Relaxed surfaces of Ba3Al10TiO20 (C2/m)

Miller indices refer to the conventional cell with roughly a = 15.8 Å, b = 11.5 Å, c = 5.0 Å, beta = 107.9°. A slab's termination, or an adsorbate's site, needn't be the most stable one. Unless it was free, the lattice is the bulk crystal's, which may come from another functional.

A (100) slab (20 Al, 6 Ba, 40 O and 2 Ti atoms), relaxed in r2SCAN with the first 28 atoms held:
68
Lattice="4.9823 0 0 0 11.39 0 0 0 30.4444" pbc="T T F"
Ba 2.314 5.695 12.244
O 4.578 4.058 12.507
O 4.578 7.332 12.507
O 2.8 1.637 12.828
O 2.8 9.753 12.828
Ba 0.082 0 13.091
Al 4.976 4.105 14.203
Al 4.976 7.285 14.203
O 1.738 3.976 14.32
O 1.738 7.414 14.32
Al 2.556 2.434 14.351
Al 2.556 8.956 14.351
O 4.547 5.695 14.804
O 4.145 2.789 15.119
O 4.145 8.602 15.119
O 1.495 1.403 15.325
O 1.495 9.987 15.325
O 4.055 0 15.448
Ti 2.395 0 16.38
Al 4.886 1.552 16.38
Ba 2.395 5.695 16.38
Al 4.886 9.838 16.38
O 0.736 0 17.312
O 3.296 1.403 17.435
O 3.296 9.987 17.435
O 0.645 2.789 17.641
O 0.645 8.602 17.641
O 0.244 5.695 17.956
O 4.033 4.23 8.03
O 4.033 7.16 8.03
O 1.772 5.695 8.077
Ti 4.972 5.695 8.587
Al 2.62 4.358 9.129
Al 2.62 7.032 9.129
Ba 4.973 0 9.173
O 1.031 4.241 10
O 1.031 7.149 10
O 3.486 5.695 10.059
O 3.281 2.855 10.211
O 3.281 8.535 10.211
O 2.79 0 10.447
Al 4.866 3.329 10.934
Al 4.866 8.061 10.934
O 0.654 1.693 10.977
O 0.654 9.697 10.977
Al 2.41 1.625 11.138
Al 2.41 9.765 11.138
Al 2.251 2.467 18.41
Al 2.251 8.923 18.41
O 3.073 3.994 18.486
O 3.073 7.396 18.486
Al 4.81 4.144 18.55
Al 4.81 7.246 18.55
Ba 4.786 0 19.691
O 1.893 1.825 20.026
O 1.893 9.565 20.026
O 0.318 4.254 20.221
O 0.318 7.136 20.221
Ba 2.607 5.695 20.879
Al 0.754 2.874 21.124
Al 0.754 8.516 21.124
O 4.46 1.812 21.431
O 4.46 9.578 21.431
Al 2.805 1.624 21.775
Al 2.805 9.766 21.775
O 2.414 0 22.125
O 2.021 3.112 22.265
O 2.021 8.279 22.265

A (100) slab (20 Al, 6 Ba, 40 O and 2 Ti atoms), relaxed in r2SCAN:
68
Lattice="4.9823 0 0 0 11.39 0 0 0 30.3299" pbc="T T F"
O 1.392 3.08 8.312
Ba 2.605 5.695 8.298
O 1.392 8.31 8.312
Al 2.289 1.714 9.221
Al 2.289 9.676 9.221
O 1.819 0 9.272
O 4.003 1.752 9.389
O 4.003 9.638 9.389
Al 0.134 3.043 9.592
Al 0.134 8.347 9.592
O 4.005 4.293 10.262
O 4.005 7.097 10.262
O 1.522 5.695 10.432
O 1.514 2.582 10.704
O 1.514 8.808 10.704
Ba 4.966 0 11.283
Ti 4.874 5.695 11.437
Al 2.37 4.056 11.522
Al 2.37 7.334 11.522
O 3.185 5.695 12.277
O 0.776 4.344 12.523
O 0.776 7.046 12.523
O 3.188 2.975 12.799
O 3.188 8.415 12.799
O 2.739 0 12.881
Al 2.355 1.571 13.578
O 0.609 1.735 13.572
Al 4.781 3.273 13.559
Al 4.781 8.117 13.559
O 0.609 9.655 13.572
Al 2.355 9.819 13.578
Ba 2.308 5.695 14.751
O 4.562 4.113 15.063
O 4.562 7.277 15.063
O 2.815 1.582 15.267
O 2.815 9.808 15.267
Ba 0.087 0 15.579
Al 2.597 2.422 16.771
O 1.786 3.96 16.758
Al 0.04 4.124 16.752
Al 0.04 7.266 16.752
O 1.786 7.43 16.758
Al 2.597 8.968 16.771
O 4.639 5.695 17.449
O 4.19 2.72 17.531
O 4.19 8.67 17.531
O 1.619 1.351 17.807
O 1.619 10.039 17.807
O 4.192 0 18.053
Al 0.025 1.639 18.808
Al 0.025 9.751 18.808
Ti 2.503 0 18.893
Ba 2.411 5.695 19.047
O 0.881 3.113 19.626
O 0.881 8.277 19.626
O 0.874 0 19.898
O 3.372 1.402 20.068
O 3.372 9.988 20.068
Al 2.261 2.652 20.738
Al 2.261 8.738 20.738
O 3.375 3.943 20.94
O 3.375 7.447 20.94
Al 0.106 3.981 21.109
O 0.576 5.695 21.058
Al 0.106 7.409 21.109
Ba 4.772 0 22.032
O 1.003 2.615 22.018
O 1.003 8.775 22.018

A (310) slab (30 Al, 9 Ba, 60 O and 3 Ti atoms), relaxed in r2SCAN with the first 39 atoms held:
102
Lattice="4.9823 0 0 2.3952 18.6288 0 0 0 29.4241" pbc="T T F"
O 2.8 0.043 12.106
O 4.145 5.015 12.444
Ba 2.395 8.183 12.442
O 5.628 11.351 12.44
O 6.973 16.323 12.778
Al 2.234 11.983 13.003
O 1.495 3.826 13.186
Ba 4.709 14.717 13.189
O 3.052 10.58 13.646
Al 4.797 10.509 13.805
Al 4.951 18.548 13.821
O 4.055 2.588 13.857
O 5.226 8.811 13.888
Al 4.886 4.383 14.093
O 1.991 13.321 14.082
O 1.495 1.253 14.304
Al 2.389 16.956 14.351
O 4.133 17.121 14.408
Ti 2.395 2.96 14.712
O 6.54 18.528 14.667
O 5.628 6.02 14.757
O 3.052 7.428 15.016
O 3.296 4.666 15.12
Al 4.797 7.592 15.073
Al 4.886 1.536 15.331
O 5.195 11.227 15.342
O 6.942 15.737 15.537
O 0.736 3.331 15.567
Al 2.234 6 15.603
Al 2.389 14.039 15.619
O 4.133 13.968 15.778
O 3.296 2.094 16.238
Ba 2.477 9.831 16.235
Al 4.951 12.565 16.421
O 5.195 8.225 16.646
O 0.645 0.905 16.98
O 6.54 13.197 16.984
Ba 4.79 16.365 16.982
O 1.991 5.877 17.318
O 3.151 2.874 8.067
Ba 4.713 0.128 8.208
O 4.921 8.055 8.264
Ba 2.662 7.076 8.526
O 6.068 14.693 8.529
O 3.757 13.356 8.861
O 2.472 0.471 9.288
Al 2.161 2.213 9.323
Al 4.181 3.591 9.286
O 0.457 2.372 9.396
O 4.457 5.228 9.55
O 6.348 11.83 9.521
Ti 2.116 13.598 9.499
Al 4.672 14.718 9.689
Al 5.12 8.856 9.763
O 1.845 9.213 10.107
O 4.276 10.4 10.066
Al 2.586 10.787 10.188
O 5.391 16.436 10.349
O 3.074 15.108 10.477
O 2.842 17.855 10.474
Al 4.595 17.962 10.636
O 2.968 3.101 10.668
Al 4.941 11.959 10.819
O 5.5 13.708 10.927
O 4.604 7.647 10.986
O 1.739 5.749 11.128
Al 4.983 5.95 11.077
Al 7.034 16.379 11.074
O 3.119 12.16 11.394
Al 2.554 4.431 11.907
Ba 5.119 1.514 12.005
Al 2.232 1.521 17.578
O 3.886 11.934 17.632
Ba 4.818 4.553 17.892
O 3.068 0.111 18.167
O 1.443 10.901 18.278
O 2.755 16.97 18.334
Al 7.196 18.602 18.325
Al 4.962 8.199 18.412
Al 2.395 12.541 18.562
O 1.706 2.633 18.814
O 3.224 14.226 18.792
Al 2.425 6.557 18.941
O 4.147 6.749 18.852
O 3.9 9.506 18.904
O 1.634 8.167 19.089
Ti 4.861 11.228 19.534
Al 2.424 15.641 19.467
O 5.693 15.773 19.53
Al 2.271 9.927 19.599
O 5.657 13.042 19.705
O 2.066 5.169 19.923
Al 4.609 14.428 19.937
O 0.181 0.457 19.977
O 4.219 3.193 19.994
O 3.126 11.629 20.062
Al 0.542 2.14 20.231
Al 2.576 3.576 20.281
O 5.848 10.273 20.662
Ba 4.79 17.916 20.835
O 3.512 15.621 20.86
O 1.785 2.448 21.37

A (11-1) slab (30 Al, 9 Ba, 60 O and 3 Ti atoms), relaxed in r2SCAN with the first 37 atoms held:
102
Lattice="9.6594 0 0 1.7086 9.5572 0 0 0 29.3837" pbc="T T F"
Al 5.364 5.26 12.204
O 3.526 6.014 12.355
O 4.038 8.507 12.464
Al 10.535 7.491 12.765
O 9.895 5.882 12.88
O 9.399 8.811 12.897
Al 2.207 0.631 13.012
Al 5.217 2.049 13.171
Al 8.52 4.89 13.283
O 4.94 3.82 13.393
O 3.788 1.123 13.536
O 9.102 3.255 13.534
O 5.692 6.54 13.589
Ti 3.831 7.133 13.864
O 1.97 7.726 14.139
O 6.51 1.453 14.194
O 2.165 3.586 14.192
O 1.013 0.889 14.335
Al 8.801 9.376 14.445
Al 0.736 2.659 14.557
Al 3.746 4.078 14.716
O 7.922 5.455 14.831
O 7.426 8.384 14.848
Al 6.786 6.775 14.963
O 3.624 5.758 15.264
O 4.136 8.252 15.373
Al 2.298 9.006 15.524
O 10.075 9.301 15.723
Ba 10.388 5.758 16.023
Ba 7.189 3.139 16.146
O 4.429 3.234 16.084
O 9.948 3.044 16.209
Ba 3.989 0.52 16.27
O 6.01 6.535 16.57
Al 4.128 6.829 16.768
O 2.291 7.584 16.919
O 1.094 0.52 17.029
O 1.433 4.463 7.876
O 4.841 6.818 7.898
O 10.609 7.353 8.33
Al 1.925 6.006 8.403
Al 10.094 3.416 8.746
Al 6.227 0.563 8.885
O 5.981 2.232 8.854
Al 5.187 8.174 8.932
O 6.61 9.077 8.871
O 0.588 1.767 9.033
O 6.863 5.232 9.075
Ti 5.147 5.57 9.196
O 3.054 6.018 9.701
O 3.828 8.921 9.743
O 9.317 9.523 9.66
Al 9.971 7.912 9.822
O 3.261 2.186 9.891
Al 1.901 1.121 9.984
O 9.27 4.123 10.089
Al 4.91 2.584 10.182
Al 8.06 5.372 10.346
O 5.293 6.965 10.492
O 8.653 6.978 10.477
O 4.88 4.292 10.705
Al 3.397 7.45 10.94
O 1.602 7.807 11.156
O 5.642 1.685 11.52
Ba 8.423 1.651 11.463
Ba 2.012 4.125 11.568
O 1.423 1.424 11.673
Ba 6.968 8.517 11.843
O 7.253 5.024 11.968
Al 9.26 9.054 17.31
O 6.429 0.82 17.447
O 8.614 7.454 17.504
Al 0.951 2.22 17.622
Al 3.981 3.649 17.738
O 3.696 5.416 17.945
Al 7.237 6.458 17.908
O 2.565 2.68 18.054
O 7.855 4.823 18.134
O 4.474 8.119 18.194
Ti 2.644 8.712 18.334
O 10.383 9.245 18.659
O 5.221 2.979 18.795
O 0.957 5.206 18.839
O 9.506 2.525 19.031
Al 5.935 1.373 19.061
Al 9.159 4.312 19.277
Al 2.583 5.593 19.407
O 4.595 0.351 19.537
O 6.615 7.008 19.484
O 1.241 0.445 19.691
Al 5.501 8.365 19.696
O 2.374 7.34 19.865
Al 8.894 0.96 19.982
O 7.228 1.486 20.207
Ba 9.304 7.341 20.456
Ba 2.948 2.178 20.619
O 3.357 4.607 20.585
Ba 6.104 4.64 20.613
O 8.611 4.899 20.806
Al 2.857 8.689 20.967
O 4.554 8.443 21.197
O 10.995 9.421 21.451

A (001) slab (30 Al, 9 Ba, 60 O and 3 Ti atoms), relaxed in r2SCAN with the first 50 atoms held:
102
Lattice="9.6594 0 0 -2.944 9.1998 0 0 0 31.0432" pbc="T T F"
O 2.414 1.837 12.163
O 5.702 6.341 12.163
O 0.205 6.901 12.321
Al 4.296 1.993 12.481
Al 6.126 4.501 12.481
O -2.387 8.793 12.642
O 4.72 0.153 12.8
O 8.008 4.658 12.8
O 6.133 2.574 12.987
Al 1.139 1.137 13.235
Al 5.979 7.768 13.235
O -0.235 2.198 13.377
O 4.55 8.754 13.377
Ba 2.727 5.061 13.66
Al -0.876 3.652 14.076
Al 2.97 8.921 14.076
O 3.967 2.418 14.319
O 5.621 4.684 14.319
O 0.26 4.733 14.845
O 2.287 7.51 14.845
O 1.738 0.859 14.859
Ti 5.829 2.796 14.852
O 6.426 7.283 14.859
Ba -0.473 7.396 14.852
O 6.036 0.909 15.385
O 7.69 3.174 15.385
Al 2.874 1.94 15.628
Al 5.743 5.871 15.628
Ba 8.931 0.532 16.044
O 2.233 3.394 16.327
O 4.163 6.038 16.327
Al 0.858 4.455 16.469
Al 2.734 7.024 16.469
O 5.524 3.019 16.717
O 3.649 0.935 16.904
O 6.937 5.439 16.904
O 1.44 5.999 17.062
Al 5.531 1.092 17.223
Al 7.361 3.599 17.223
O -1.151 7.891 17.383
O -0.416 3.756 17.541
O 3.011 8.451 17.541
O 7.369 1.672 17.728
Al 2.375 0.236 17.976
Al 7.215 6.866 17.976
O 1 1.296 18.118
O 5.785 7.852 18.118
Ba 3.962 4.159 18.401
Al 0.359 2.751 18.817
Al 4.205 8.019 18.817
O 8.898 0.556 7.784
O 6.01 0.251 8.36
O 8.308 3.399 8.36
Al -0.359 2.042 8.515
Al 4.661 8.919 8.515
Al 4.837 0.508 9.557
O 2.883 3.149 9.593
Al 7.706 4.438 9.557
O 4.595 5.494 9.593
O 0.485 1.814 9.98
O 5.135 8.185 9.98
Ti 4.481 3.78 10.146
O -1.114 5.765 10.152
Ba -1.674 8.273 10.249
O 0.885 8.504 10.152
O 4.968 1.805 10.635
O 6.511 3.918 10.635
Al 1.668 2.851 10.832
Al 4.508 6.742 10.832
O 0.923 4.23 11.54
O 2.968 7.032 11.54
Ba 7.752 1.392 11.591
Al -0.358 5.374 11.728
Al 1.488 7.903 11.728
O 4.287 3.921 11.94
O 5.134 1.494 18.984
O 6.857 3.855 18.984
Ti 6.949 1.978 19.606
O 1.504 3.833 19.574
O -1.962 6.405 19.618
O 3.523 6.599 19.574
O 0.017 9.116 19.618
Ba 0.779 6.482 19.863
O 7.313 0.069 20.03
O 8.878 2.213 20.03
Al 4.17 0.953 20.428
Al 7.078 4.938 20.428
Ba -2.681 9.008 20.885
O 3.438 2.402 21.078
O 5.475 5.194 21.078
O 6.344 2.42 21.189
Al 2.06 3.478 21.247
Al 4.031 6.177 21.247
O 5.051 0.075 21.656
O 8.183 4.367 21.656
Al 6.806 0.02 21.804
Al 8.771 2.711 21.804
O 2.812 4.998 21.789
O 0.825 2.667 22.148
O 4.427 7.601 22.148
O 8.082 1.152 22.45
Ba 4.951 3.437 22.856
